Relaxed structures from a DFT study of Sb on In's site at the intrinsic stacking fault on (111) in InAs (F-43m)

They can include metastable forms, forms that only their symmetry keeps from distorting, and reference structures, such as a clean host or a free molecule. Many lattices were held, and may come from another functional. Learned potentials proposed many of the starting structures, and made any amorphous part.

A periodic cell with the fault and a point defect at one site (96 As, 95 In and 1 Sb atoms), relaxed in r2SCAN:
192
Lattice="13.0058 -7.5089 0 0 15.0178 0 0 0 28.3332" pbc="T T T"
As 6.501 -3.753 2.641
As 10.84 -3.755 2.647
As -0.001 0.001 2.643
As 4.335 0.001 2.642
As 8.669 0.002 2.64
As 2.167 3.756 2.642
As 6.5 3.754 2.647
As 10.839 3.756 2.64
As 0 7.508 2.641
As 4.335 7.508 2.64
As 8.672 7.511 2.64
As 2.167 11.267 2.647
In 8.669 -5.004 3.522
In 6.503 -1.25 3.526
In 2.168 -1.247 3.529
In 10.836 -1.249 3.522
In 0.003 2.502 3.529
In 4.332 2.502 3.529
In 8.672 2.505 3.522
In 2.168 6.259 3.526
In 6.505 6.26 3.522
In 10.838 6.258 3.526
In 0 10.011 3.522
In 4.335 10.011 3.522
As 8.664 -5.002 6.175
As 2.167 -1.245 6.183
As 6.5 -1.249 6.18
As 10.832 -1.248 6.175
As 0.004 2.501 6.183
As 4.33 2.501 6.183
As 8.674 2.507 6.175
As 2.167 6.257 6.18
As 6.507 6.261 6.175
As 10.839 6.26 6.18
As -0.001 10.007 6.175
As 4.334 10.007 6.175
In 10.833 -6.25 7.053
In 8.668 -2.501 7.063
In 12.998 -2.501 7.053
In 2.167 1.253 7.086
In 6.506 1.258 7.053
In 10.837 1.253 7.063
In 4.341 5.008 7.053
In 8.672 5.008 7.063
In 2.167 8.76 7.063
In 6.502 8.761 7.063
In 0.002 12.509 7.053
In 4.332 12.51 7.053
As 10.824 -6.248 9.705
As 8.667 -2.501 9.717
As 12.991 -2.496 9.705
As 2.166 1.253 9.743
As 6.513 1.261 9.705
As 10.836 1.253 9.716
As 4.347 5.013 9.705
As 8.671 5.008 9.717
As 2.166 8.759 9.717
As 6.501 8.761 9.716
As 0 12.501 9.705
As 4.332 12.502 9.705
In 6.502 -3.755 10.606
In 10.834 -3.751 10.607
In 4.359 -0.013 10.574
In 8.671 0.001 10.606
In 13.004 0.003 10.606
In 2.166 3.786 10.574
In 6.505 3.757 10.607
In 10.836 3.754 10.606
In 4.334 7.511 10.606
In 8.667 7.51 10.606
In 12.978 7.495 10.572
In 2.166 11.262 10.607
As 4.441 -0.062 13.226
As 2.165 3.884 13.225
As 12.89 7.445 13.223
As 10.839 -3.756 13.271
As 8.687 -0.008 13.267
As 12.998 0.024 13.266
As 10.817 3.741 13.266
As 6.496 3.754 13.271
As 4.335 7.533 13.267
As 8.646 7.502 13.266
As 2.164 11.269 13.271
As 6.517 11.25 13.266
Sb 2.161 1.253 14.142
In 8.67 -2.504 14.159
In 12.984 -2.467 14.163
In 6.539 1.252 14.163
In 10.834 1.252 14.163
In 4.351 5.042 14.163
In 8.665 5.006 14.158
In 12.982 4.973 14.163
In 2.163 8.765 14.158
In 6.5 8.762 14.163
In 10.796 8.76 14.163
In 4.353 12.482 14.163
As 8.666 -2.501 16.822
As 13.001 -2.499 16.824
As 6.501 1.253 16.824
As 10.835 1.253 16.827
As 4.332 5.009 16.824
As 8.667 5.007 16.822
As 13.001 5.006 16.824
As 2.164 8.762 16.822
As 6.499 8.762 16.827
As 10.833 8.762 16.824
As 4.333 12.515 16.824
As 2.164 1.253 16.945
In 6.501 -3.754 17.71
In 10.833 -3.752 17.707
In 4.353 -0.01 17.734
In 8.669 0.001 17.71
In 13.003 0.004 17.71
In 2.164 3.78 17.735
In 6.501 3.757 17.708
In 10.833 3.755 17.71
In 4.332 7.513 17.71
In 8.666 7.509 17.71
In 12.982 7.499 17.736
In 2.164 11.263 17.707
As 6.502 -3.753 20.364
As 10.835 -3.754 20.361
As 4.343 -0.005 20.383
As 8.668 -0.001 20.364
As 13.003 0.004 20.364
As 2.164 3.769 20.383
As 6.499 3.755 20.362
As 10.832 3.756 20.364
As 4.33 7.513 20.364
As 8.665 7.508 20.364
As 12.99 7.503 20.384
As 2.164 11.265 20.361
In 13.001 -5.004 21.247
In 2.164 -1.251 21.247
In 10.837 -1.25 21.245
In 4.332 2.505 21.247
In 8.666 2.502 21.245
In 13.001 2.507 21.246
In 6.497 6.259 21.246
In 4.333 10.015 21.246
In 8.668 10.011 21.245
In 6.509 -1.256 21.262
In 2.164 6.27 21.262
In 10.824 6.253 21.262
As 8.669 -5.006 23.9
As 13.003 -5.005 23.902
As 2.165 -1.251 23.902
As 6.506 -1.254 23.913
As 10.837 -1.251 23.9
As 4.333 2.504 23.902
As 8.667 2.503 23.9
As 13.003 2.505 23.9
As 2.165 6.265 23.913
As 6.499 6.258 23.9
As 10.83 6.255 23.914
As 4.333 10.014 23.9
In 10.836 -6.256 24.786
In 4.333 -2.502 24.786
In 8.674 -2.505 24.79
In 13.003 -2.502 24.786
In 2.166 1.253 24.784
In 6.5 1.253 24.786
In 10.836 1.253 24.783
In 4.333 5.007 24.786
In 8.663 5.004 24.79
In 13.004 5.007 24.786
In 2.166 8.768 24.79
In 6.501 8.761 24.783
As 10.837 -6.256 27.44
As 4.333 -2.502 27.44
As 8.672 -2.504 27.443
As 13.004 -2.502 27.44
As 2.166 1.253 27.439
As 6.501 1.253 27.439
As 10.837 1.253 27.437
As 4.334 5.006 27.44
As 8.666 5.006 27.443
As 2.166 8.765 27.443
As 6.501 8.762 27.437
As -0.001 12.516 27.44
In 6.501 -3.753 28.32
In 10.839 -3.755 28.327
In -0.001 0.001 28.322
In 4.334 0.002 28.322
In 8.669 0.001 28.319
In 13.004 0.001 28.32
In 2.166 3.756 28.322
In 6.5 3.755 28.327
In 10.837 3.756 28.32
In 4.333 7.51 28.32
In 8.669 7.511 28.32
In 2.166 11.268 28.326

A periodic cell with the fault and a point defect at one site (96 As, 95 In and 1 Sb atoms), relaxed in r2SCAN:
192
Lattice="13.0058 -7.5089 0 0 15.0178 0 0 0 28.3332" pbc="T T T"
As 10.841 -3.756 2.637
As 6.496 -3.749 2.631
As 0.003 -0.001 2.642
As 4.338 0 2.637
As 8.674 -0.001 2.643
As 2.172 3.753 2.637
As 6.517 3.76 2.63
As 10.843 3.754 2.637
As 0.003 7.496 2.631
As 4.339 7.508 2.643
As 8.674 7.509 2.638
As 2.17 11.262 2.637
In 8.663 -5 3.505
In 2.173 -1.253 3.521
In 6.504 -1.25 3.523
In 10.841 -1.255 3.524
In 0.003 2.504 3.521
In 4.35 2.509 3.504
In 8.677 2.503 3.523
In 2.172 6.254 3.524
In 6.509 6.259 3.524
In 10.841 6.256 3.521
In 0.004 9.999 3.506
In 4.336 10.012 3.523
As 8.657 -4.997 6.156
As 2.175 -1.254 6.177
As 10.841 -1.256 6.18
As 6.505 -1.25 6.179
As 0.004 2.505 6.177
As 4.357 2.512 6.155
As 8.678 2.502 6.179
As 2.173 6.253 6.179
As 6.509 6.259 6.179
As 10.839 6.255 6.177
As 0.004 9.991 6.157
As 4.336 10.011 6.179
In 10.824 -6.248 7.024
In 2.19 1.261 7.023
In 0.004 12.494 7.023
In 4.342 -2.506 7.065
In 8.671 -2.503 7.062
In 10.843 1.248 7.062
In 6.509 1.253 7.061
In 0.004 5.007 7.066
In 4.343 5.006 7.062
In 8.673 5.004 7.066
In 2.171 8.756 7.062
In 6.505 8.762 7.062
As 10.751 -6.208 9.674
As 4.335 -2.502 9.721
As 8.658 -2.494 9.716
As 10.842 1.231 9.716
As 2.262 1.301 9.673
As 6.524 1.26 9.715
As 0.004 4.999 9.722
As 4.356 5.015 9.716
As 8.678 5.007 9.721
As 2.172 8.74 9.716
As 6.488 8.769 9.716
As 0.004 12.413 9.674
In 6.503 -3.753 10.613
In 10.823 -3.728 10.612
Sb 0.003 0 10.626
In 4.373 0 10.612
In 8.674 -0.001 10.609
In 10.827 3.723 10.612
In 2.19 3.781 10.612
In 6.511 3.755 10.613
In 0.004 7.503 10.613
In 4.338 7.507 10.609
In 8.639 7.509 10.612
In 2.187 11.232 10.612
As 6.505 -3.757 13.276
As 10.841 -3.758 13.274
As 4.338 -0.002 13.274
As 8.673 -0.003 13.273
As 2.17 3.752 13.274
As 6.505 3.752 13.275
As 10.841 3.752 13.274
As 0.003 7.507 13.275
As 4.338 7.506 13.273
As 8.673 7.507 13.274
As 2.17 11.261 13.274
As 0.004 15.014 13.437
In 4.338 -2.506 14.165
In 8.673 -2.504 14.163
In 6.507 1.248 14.163
In 10.838 1.248 14.163
In 2.195 1.263 14.202
In 0.002 5.004 14.165
In 4.337 5.005 14.163
In 8.672 5.003 14.165
In 2.172 8.757 14.163
In 6.504 8.756 14.163
In 10.817 8.771 14.202
In 0.002 12.483 14.203
As 4.335 -2.504 16.827
As 8.67 -2.504 16.825
As 10.839 1.248 16.824
As 6.506 1.25 16.825
As 0.001 5.002 16.827
As 4.338 5.005 16.825
As 8.674 5.005 16.827
As 2.169 8.756 16.825
As 6.502 8.759 16.825
As 10.825 -6.251 16.856
As 2.184 1.258 16.856
As 0.001 12.495 16.857
In 6.503 -3.755 17.707
In 10.836 -3.746 17.723
In 0.002 -0.002 17.691
In 4.348 -0.004 17.723
In 8.672 -0.002 17.706
In 10.833 3.744 17.723
In 2.173 3.763 17.723
In 6.506 3.753 17.707
In 0.002 7.506 17.707
In 4.337 7.507 17.706
In 8.662 7.505 17.722
In 2.177 11.253 17.723
As 6.504 -3.756 20.362
As 10.839 -3.752 20.373
As 0 -0.002 20.35
As 4.34 -0.004 20.373
As 8.671 -0.002 20.36
As 2.168 3.758 20.373
As 6.503 3.753 20.362
As 10.834 3.751 20.373
As 0 7.508 20.362
As 4.336 7.507 20.36
As 8.667 7.505 20.373
As 2.173 11.259 20.373
In 8.671 -5.007 21.247
In 2.165 -1.251 21.244
In 6.508 -1.255 21.249
In 10.839 -1.248 21.25
In 0.001 2.498 21.244
In 4.337 2.502 21.247
In 8.667 2.499 21.25
In 2.169 6.261 21.249
In 6.5 6.254 21.25
In 10.842 6.258 21.244
In 0.001 10.01 21.247
In 4.341 10.008 21.25
As 8.672 -5.007 23.902
As 2.167 -1.251 23.897
As 6.507 -1.254 23.902
As 10.839 -1.25 23.902
As 0.001 2.499 23.898
As 4.337 2.502 23.902
As 8.67 2.5 23.902
As 2.169 6.259 23.902
As 6.502 6.255 23.902
As 10.842 6.257 23.897
As 0.001 10.01 23.902
As 4.339 10.009 23.902
In 10.84 -6.259 24.783
In 4.335 -2.503 24.776
In 8.674 -2.504 24.785
In 6.503 1.249 24.785
In 2.169 1.25 24.783
In 10.839 1.252 24.785
In 0.002 5.003 24.777
In 4.335 5.005 24.785
In 8.674 5.006 24.776
In 2.17 8.761 24.785
In 6.506 8.758 24.785
In 0.002 12.514 24.783
As 10.841 -6.259 27.437
As 4.335 -2.502 27.428
As 8.673 -2.504 27.438
As 2.17 1.25 27.436
As 6.506 1.25 27.438
As 10.841 1.25 27.439
As 0.003 5.001 27.429
As 4.338 5.005 27.438
As 8.677 5.007 27.429
As 2.171 8.759 27.438
As 6.506 8.759 27.439
As 0.003 12.514 27.436
In 6.501 -3.752 28.312
In 10.843 -3.755 28.317
In 0.003 -0.001 28.32
In 4.338 -0.002 28.317
In 8.674 -0.001 28.321
In 2.17 3.753 28.317
In 6.512 3.757 28.311
In 10.841 3.754 28.317
In 0.004 7.502 28.312
In 4.339 7.508 28.321
In 8.674 7.507 28.317
In 2.171 11.263 28.317

A periodic cell with the fault and a point defect at one site (96 As, 95 In and 1 Sb atoms), relaxed in r2SCAN:
192
Lattice="13.0058 -7.5089 0 0 15.0178 0 0 0 28.3332" pbc="T T T"
In 6.501 3.75 -0.003
As 6.508 -3.758 2.65
As 10.84 -3.757 2.647
As 0.002 -0.002 2.644
As 4.337 -0.002 2.647
As 8.673 -0.002 2.641
As 2.17 3.751 2.647
As 10.841 3.753 2.647
As 0.002 7.511 2.65
As 4.338 7.507 2.641
As 8.674 7.507 2.647
As 2.169 11.261 2.647
As 6.502 3.75 2.65
In 8.676 -5.009 3.534
In 2.17 -1.253 3.529
In 6.506 -1.253 3.525
In 10.84 -1.253 3.525
In 0.003 2.5 3.529
In 4.335 2.5 3.534
In 8.673 2.5 3.525
In 2.171 6.256 3.525
In 6.505 6.256 3.525
In 10.842 6.256 3.529
In 0.002 10.013 3.534
In 4.338 10.009 3.525
As 8.676 -5.01 6.187
As 2.17 -1.253 6.183
As 6.507 -1.253 6.179
As 10.839 -1.254 6.178
As 0.003 2.5 6.184
As 4.335 2.499 6.187
As 8.674 2.499 6.179
As 2.172 6.255 6.178
As 6.505 6.256 6.179
As 10.842 6.255 6.183
As 0.003 10.013 6.187
As 4.338 10.008 6.179
In 10.844 -6.261 7.071
In 4.34 -2.506 7.058
In 8.673 -2.505 7.063
In 2.168 1.248 7.072
In 6.507 1.25 7.062
In 10.841 1.248 7.062
In 0.003 5.006 7.058
In 4.339 5.004 7.062
In 8.672 5.003 7.058
In 2.171 8.757 7.063
In 6.505 8.759 7.063
In 0.003 12.516 7.071
As 10.845 -6.261 9.726
As 4.34 -2.506 9.71
As 8.671 -2.503 9.715
As 2.168 1.248 9.726
As 10.841 1.246 9.715
As 6.509 1.251 9.715
As 0.003 5.007 9.71
As 4.341 5.006 9.715
As 8.671 5.003 9.71
As 2.17 8.755 9.715
As 6.503 8.76 9.715
As 0.003 12.517 9.726
In 6.506 -3.756 10.605
In 10.841 -3.752 10.596
In 0.003 -0.002 10.632
In 4.343 -0.004 10.596
In 8.673 -0.001 10.607
In 2.171 3.758 10.595
In 6.506 3.753 10.605
In 10.837 3.75 10.596
In 0.003 7.507 10.605
In 4.338 7.507 10.606
In 8.67 7.505 10.595
In 2.175 11.259 10.596
As 6.509 -3.757 13.268
As 10.842 -3.741 13.255
As 0.003 -0.001 13.299
As 4.351 -0.01 13.255
As 8.674 -0.001 13.267
As 10.828 3.747 13.256
As 2.17 3.769 13.255
As 6.503 3.752 13.268
As 0.003 7.51 13.268
As 4.338 7.508 13.267
As 8.661 7.499 13.255
As 2.184 11.256 13.256
In 10.813 -6.243 14.124
In 2.198 1.266 14.124
In 0.003 12.483 14.124
In 4.341 -2.506 14.156
In 8.673 -2.503 14.156
In 6.507 1.25 14.157
In 10.84 1.248 14.157
In 0.003 5.008 14.156
In 4.339 5.006 14.157
In 8.67 5.002 14.156
In 2.171 8.757 14.157
In 6.504 8.759 14.156
As 10.724 -6.192 16.775
As 4.336 -2.502 16.819
As 8.657 -2.489 16.817
As 10.838 1.229 16.817
As 2.287 1.318 16.774
As 6.527 1.259 16.818
As 0.003 5.003 16.819
As 4.355 5.019 16.817
As 8.675 5.006 16.819
As 2.174 8.738 16.817
As 6.485 8.768 16.817
As 0.003 12.383 16.776
In 6.505 -3.754 17.704
In 10.823 -3.719 17.708
Sb 0.003 0 17.678
In 4.379 -0.003 17.709
In 8.673 -0.001 17.708
In 10.818 3.72 17.709
In 2.189 3.79 17.708
In 6.507 3.755 17.704
In 0.003 7.506 17.704
In 4.337 7.508 17.708
In 8.631 7.505 17.709
In 2.193 11.229 17.709
As 6.503 -3.754 20.36
As 10.838 -3.754 20.362
As 4.339 0 20.363
As 8.673 -0.001 20.364
As 2.172 3.755 20.362
As 6.507 3.755 20.36
As 10.84 3.751 20.363
As 0.002 7.506 20.36
As 4.337 7.508 20.365
As 8.67 7.509 20.362
As 2.17 11.26 20.363
As 0.002 -0.001 20.455
In 8.669 -5.005 21.246
In 6.507 -1.253 21.25
In 10.84 -1.25 21.25
In 4.341 2.504 21.247
In 8.671 2.501 21.25
In 2.17 6.259 21.25
In 6.503 6.256 21.25
In 0.002 10.007 21.247
In 4.339 10.009 21.25
In 2.19 -1.264 21.271
In 0.002 2.525 21.27
In 10.82 6.245 21.271
As 8.673 -5.007 23.901
As 2.179 -1.258 23.921
As 6.505 -1.255 23.904
As 10.841 -1.251 23.904
As 0.002 2.513 23.92
As 4.337 2.502 23.901
As 8.67 2.502 23.904
As 2.168 6.258 23.904
As 6.504 6.254 23.904
As 10.831 6.251 23.921
As 0.002 10.011 23.901
As 4.339 10.011 23.904
In 10.84 -6.258 24.788
In 4.345 -2.509 24.801
In 8.675 -2.504 24.786
In 6.504 1.249 24.786
In 2.171 1.251 24.788
In 10.839 1.252 24.786
In 0.002 5.014 24.801
In 4.336 5.005 24.786
In 8.665 5 24.802
In 2.171 8.761 24.786
In 6.506 8.758 24.786
In 0.002 12.513 24.788
As 10.84 -6.259 27.442
As 8.674 -2.506 27.44
As 6.504 1.249 27.44
As 2.171 1.25 27.442
As 10.841 1.251 27.44
As 4.337 5.003 27.44
As 2.17 8.76 27.44
As 6.507 8.758 27.44
As 0.002 12.512 27.442
As 4.342 -2.508 27.453
As 0.002 5.009 27.453
As 8.668 5.001 27.453
In 6.51 -3.759 28.33
In 10.841 -3.756 28.326
In 0.003 -0.002 28.323
In 4.338 -0.002 28.326
In 8.674 -0.002 28.32
In 2.17 3.753 28.326
In 10.841 3.753 28.326
In 0.003 7.513 28.33
In 4.338 7.507 28.321
In 8.673 7.507 28.326
In 2.17 11.261 28.326

A periodic cell with the fault and a point defect at one site (96 As, 95 In and 1 Sb atoms), relaxed in r2SCAN:
192
Lattice="13.0058 -7.5089 0 0 15.0178 0 0 0 28.3332" pbc="T T T"
In 4.361 -0.015 0.03
In 2.17 3.779 0.029
In 12.986 7.495 0.03
As 6.506 -3.755 2.649
As 10.839 -3.755 2.646
As 8.672 -0.003 2.648
As 6.503 3.754 2.647
As 10.837 3.754 2.648
As 0.002 7.51 2.648
As 4.334 7.51 2.648
As 8.671 7.506 2.648
As 2.168 11.263 2.647
As 4.35 -0.008 2.678
As 2.168 3.769 2.677
As 12.993 7.501 2.678
In 8.672 -5.008 3.53
In 2.169 -1.253 3.536
In 10.841 -1.252 3.53
In 0 2.504 3.536
In 4.337 2.504 3.536
In 8.671 2.501 3.53
In 6.502 6.258 3.53
In -0.001 10.013 3.53
In 4.337 10.013 3.53
In 6.515 -1.259 3.552
In 2.168 6.27 3.552
In 10.828 6.25 3.552
As 8.673 -5.007 6.184
As 6.511 -1.256 6.202
As 10.84 -1.253 6.185
As -0.001 2.504 6.19
As 4.338 2.504 6.19
As 8.67 2.502 6.185
As 2.168 6.265 6.202
As 6.503 6.256 6.185
As 10.833 6.253 6.202
As 0.001 10.013 6.184
As 4.336 10.014 6.185
As 2.168 13.765 6.19
In 10.838 -6.258 7.072
In 4.337 -2.503 7.072
In 8.679 -2.507 7.076
In 2.169 1.252 7.068
In 6.505 1.251 7.072
In 10.839 1.252 7.065
In 0.001 5.006 7.072
In 4.336 5.007 7.072
In 8.666 5.002 7.077
In 2.169 8.768 7.076
In 6.504 8.76 7.065
In 0.001 12.514 7.072
As 10.84 -6.257 9.724
As 4.336 -2.504 9.724
As 8.675 -2.505 9.728
As 2.169 1.251 9.721
As 6.504 1.252 9.724
As 10.84 1.251 9.717
As 0.001 5.005 9.724
As 4.338 5.005 9.724
As 8.669 5.004 9.728
As 2.169 8.764 9.727
As 6.504 8.76 9.717
As 0.002 12.514 9.724
In 6.504 -3.756 10.606
In 10.842 -3.756 10.616
In 0.002 0 10.609
In 4.337 0 10.608
In 8.673 0.001 10.607
In 2.17 3.754 10.609
In 6.503 3.753 10.616
In 10.841 3.753 10.607
In 0.001 7.509 10.607
In 4.338 7.509 10.607
In 8.672 7.51 10.607
In 2.17 11.265 10.616
As 10.841 -3.756 13.276
As 0.004 -0.001 13.27
As 4.338 -0.001 13.269
As 8.675 0.001 13.266
As 2.171 3.752 13.269
As 6.506 3.753 13.275
As 10.843 3.75 13.267
As 0 7.507 13.267
As 4.341 7.507 13.267
As 8.673 7.51 13.267
As 2.17 11.261 13.275
As 6.504 11.259 13.267
In 8.668 -2.502 14.149
In 8.678 5.007 14.149
In 2.171 8.753 14.15
In 4.339 -2.504 14.155
In 2.171 1.249 14.158
In 6.506 1.248 14.155
In 10.841 1.249 14.159
In 0.004 5.005 14.156
In 4.337 5.005 14.156
In 6.506 8.758 14.159
In 10.841 8.757 14.156
In 0.001 12.513 14.156
As 10.843 -6.258 16.817
As 4.339 -2.505 16.816
As 8.664 -2.499 16.808
As 2.172 1.249 16.82
As 10.842 1.249 16.82
As 6.507 1.251 16.816
As 0.004 5.003 16.816
As 4.34 5.004 16.816
As 8.686 5.01 16.808
As 2.172 8.746 16.809
As 6.508 8.758 16.82
As 0.006 12.512 16.816
In 6.505 -3.756 17.701
In 10.831 -3.749 17.681
In 0.004 -0.003 17.699
In 4.341 -0.003 17.698
In 8.673 0 17.7
In 2.173 3.754 17.698
In 6.519 3.759 17.681
In 10.846 3.753 17.7
In 0.004 7.504 17.701
In 4.341 7.505 17.7
In 8.678 7.509 17.7
In 2.173 11.249 17.682
As 10.824 -3.746 20.33
As 6.526 3.763 20.331
As 2.172 11.24 20.332
As 4.343 -0.004 20.353
As 8.673 0 20.354
As 2.173 3.754 20.353
As 10.846 3.751 20.355
As 0.003 7.504 20.356
As 4.341 7.503 20.355
As 8.677 7.509 20.355
As 6.504 11.26 20.355
As 0.002 15.014 20.354
In 8.674 -5.006 21.239
In 12.991 -4.997 21.197
In 6.51 -1.256 21.239
In 10.839 -1.253 21.238
In 4.36 2.511 21.199
In 8.677 2.502 21.238
In 2.172 6.257 21.239
In 6.511 6.256 21.238
In 10.84 6.253 21.239
In 0.006 10.007 21.239
In 4.339 10.006 21.239
In 2.173 13.743 21.199
As 12.913 -4.953 23.847
As 4.434 2.554 23.849
As 6.505 -1.253 23.896
As 10.826 -1.242 23.893
As 8.69 2.509 23.893
As 2.171 6.253 23.896
As 6.521 6.265 23.894
As 10.844 6.256 23.896
As 0.002 9.992 23.894
As 4.34 9.991 23.894
As 8.656 10.017 23.894
As 2.172 13.658 23.85
In 8.673 -2.504 24.784
In 12.994 -2.474 24.784
In 6.541 1.246 24.786
In 10.841 1.25 24.784
Sb 2.169 1.251 24.786
In 4.353 5.033 24.785
In 8.676 5.005 24.784
In 12.991 4.975 24.786
In 2.171 8.756 24.784
In 6.505 8.757 24.784
In 10.806 8.755 24.785
In 4.359 12.484 24.786
As 10.841 -6.258 27.44
As 8.671 -2.504 27.439
As 10.84 1.249 27.441
As 6.505 1.251 27.441
As 0.001 5.003 27.44
As 4.338 5.004 27.441
As 8.675 5.005 27.439
As 2.17 8.756 27.439
As 6.505 8.759 27.441
As 0.003 12.513 27.441
As 4.336 12.512 27.441
As 2.171 1.249 27.574
In 6.505 -3.757 28.327
In 10.837 -3.754 28.326
In 8.674 -0.001 28.327
In 6.508 3.755 28.327
In 10.84 3.751 28.327
In 0.001 7.508 28.327
In 4.339 7.508 28.327
In 8.672 7.508 28.327
In 2.17 11.258 28.326

A periodic cell with the fault and a point defect at one site (96 As, 95 In and 1 Sb atoms), relaxed in r2SCAN:
192
Lattice="13.0058 -7.5089 0 0 15.0178 0 0 0 28.3332" pbc="T T T"
As 6.504 -3.755 2.646
As 10.841 -3.757 2.646
As 4.338 0 2.647
As 8.673 -0.001 2.647
As 2.172 3.752 2.646
As 6.508 3.755 2.646
As 10.842 3.753 2.647
As 0.002 7.505 2.646
As 4.338 7.507 2.647
As 8.674 7.508 2.647
As 2.17 11.261 2.647
As 0.005 -0.002 2.782
In 8.671 -5.006 3.533
In 6.507 -1.252 3.533
In 10.84 -1.253 3.532
In 4.341 2.503 3.533
In 8.674 2.501 3.532
In 2.171 6.257 3.532
In 6.505 6.257 3.533
In 0.003 10.007 3.533
In 4.339 10.009 3.533
In 2.195 -1.267 3.57
In 0.004 2.528 3.569
In 10.819 6.243 3.569
As 8.674 -5.008 6.187
As 2.185 -1.261 6.217
As 6.507 -1.255 6.187
As 10.843 -1.251 6.187
As 0.004 2.517 6.216
As 4.338 2.502 6.187
As 8.671 2.502 6.187
As 10.828 6.248 6.217
As 2.169 6.258 6.187
As 6.505 6.254 6.187
As 0.003 10.011 6.187
As 4.341 10.011 6.187
In 10.841 -6.258 7.075
In 4.351 -2.512 7.091
In 8.676 -2.503 7.069
In 6.506 1.248 7.069
In 2.173 1.251 7.075
In 10.84 1.252 7.069
In 0.003 5.018 7.09
In 4.336 5.006 7.069
In 8.662 4.998 7.091
In 2.173 8.76 7.069
In 6.507 8.757 7.069
In 0.004 12.512 7.075
As 10.839 -6.258 9.728
As 4.344 -2.508 9.74
As 8.673 -2.504 9.723
As 2.171 1.252 9.728
As 6.505 1.251 9.723
As 10.84 1.252 9.723
As 0.002 5.013 9.74
As 4.336 5.005 9.723
As 8.666 5.001 9.74
As 2.17 8.76 9.723
As 6.506 8.759 9.723
As 0.002 12.513 9.728
In 6.512 -3.759 10.62
In 10.839 -3.754 10.614
In 0.002 -0.001 10.612
In 4.339 0 10.614
In 8.673 -0.001 10.61
In 2.17 3.755 10.614
In 6.499 3.751 10.62
In 10.84 3.753 10.614
In 0.002 7.516 10.62
In 4.338 7.508 10.611
In 8.672 7.509 10.614
In 2.17 11.262 10.614
As 6.508 -3.757 13.279
As 10.838 -3.756 13.274
As 0.001 -0.001 13.273
As 4.337 0.001 13.274
As 8.672 -0.001 13.272
As 2.171 3.753 13.274
As 6.501 3.752 13.279
As 10.841 3.752 13.274
As 0.001 7.512 13.279
As 4.337 7.508 13.272
As 8.672 7.51 13.274
As 2.168 11.261 13.274
In 10.839 -6.259 14.161
In 4.336 -2.504 14.154
In 8.673 -2.503 14.163
In 6.505 1.248 14.163
In 2.168 1.25 14.161
In 10.837 1.251 14.163
In 0.001 5.004 14.154
In 4.335 5.006 14.163
In 8.672 5.005 14.154
In 2.171 8.759 14.163
In 6.503 8.757 14.163
In 0.001 12.514 14.161
As 10.84 -6.258 16.822
As 4.334 -2.502 16.813
As 8.672 -2.502 16.823
As 2.169 1.251 16.821
As 6.506 1.251 16.823
As 10.839 1.251 16.823
As 0.002 5.003 16.814
As 4.337 5.007 16.823
As 8.675 5.007 16.814
As 2.17 8.76 16.823
As 6.503 8.76 16.823
As 0.001 12.515 16.821
In 6.5 -3.752 17.695
In 10.841 -3.754 17.7
In 0.002 0 17.703
In 4.337 -0.001 17.7
In 8.672 0 17.706
In 2.168 3.755 17.7
In 6.509 3.757 17.696
In 10.839 3.755 17.7
In 0.002 7.504 17.696
In 4.337 7.509 17.706
In 8.672 7.508 17.7
In 2.17 11.264 17.7
As 6.493 -3.748 20.347
As 6.516 3.761 20.347
As 0.002 7.496 20.348
As 10.839 -3.756 20.353
As 0.001 0 20.358
As 4.337 0.001 20.353
As 8.672 0 20.36
As 2.17 3.753 20.353
As 10.841 3.754 20.353
As 4.337 7.509 20.36
As 8.673 7.51 20.353
As 2.168 11.263 20.352
In 8.661 -4.999 21.22
In 2.171 -1.252 21.235
In 10.839 -1.255 21.239
In 6.502 -1.249 21.239
In 0.002 2.504 21.236
In 4.349 2.509 21.22
In 8.676 2.504 21.239
In 2.17 6.254 21.239
In 6.507 6.26 21.239
In 10.839 6.256 21.236
In 0.002 9.999 21.221
In 4.334 10.013 21.239
As 8.653 -4.995 23.87
As 2.173 -1.254 23.892
As 10.838 -1.255 23.894
As 6.502 -1.249 23.894
As 0.001 2.505 23.892
As 4.355 2.513 23.871
As 8.675 2.503 23.895
As 2.171 6.254 23.895
As 6.507 6.259 23.894
As 10.837 6.256 23.892
As 0.001 9.991 23.872
As 4.333 10.011 23.894
In 10.82 -6.246 24.738
In 2.189 1.262 24.737
In 0.002 12.494 24.738
In 4.339 -2.505 24.779
In 8.67 -2.502 24.778
In 10.841 1.248 24.778
In 6.507 1.253 24.778
In 0.002 5.008 24.779
In 4.34 5.007 24.778
In 8.67 5.004 24.78
In 2.169 8.757 24.778
In 6.503 8.762 24.778
As 10.747 -6.205 27.388
As 4.336 -2.503 27.436
As 8.658 -2.493 27.433
As 10.839 1.233 27.433
As 2.265 1.304 27.388
As 6.522 1.259 27.433
As 0.003 5.003 27.435
As 4.353 5.015 27.433
As 8.675 5.006 27.436
As 2.171 8.741 27.433
As 6.488 8.767 27.433
As 0.003 12.408 27.389
In 6.504 -3.754 28.323
In 10.826 -3.725 28.324
Sb 0.002 0 28.328
In 4.373 -0.004 28.324
In 8.673 -0.001 28.323
In 10.822 3.726 28.324
In 2.185 3.783 28.324
In 6.507 3.755 28.324
In 0.002 7.505 28.324
In 4.337 7.508 28.323
In 8.638 7.506 28.324
In 2.189 11.234 28.325
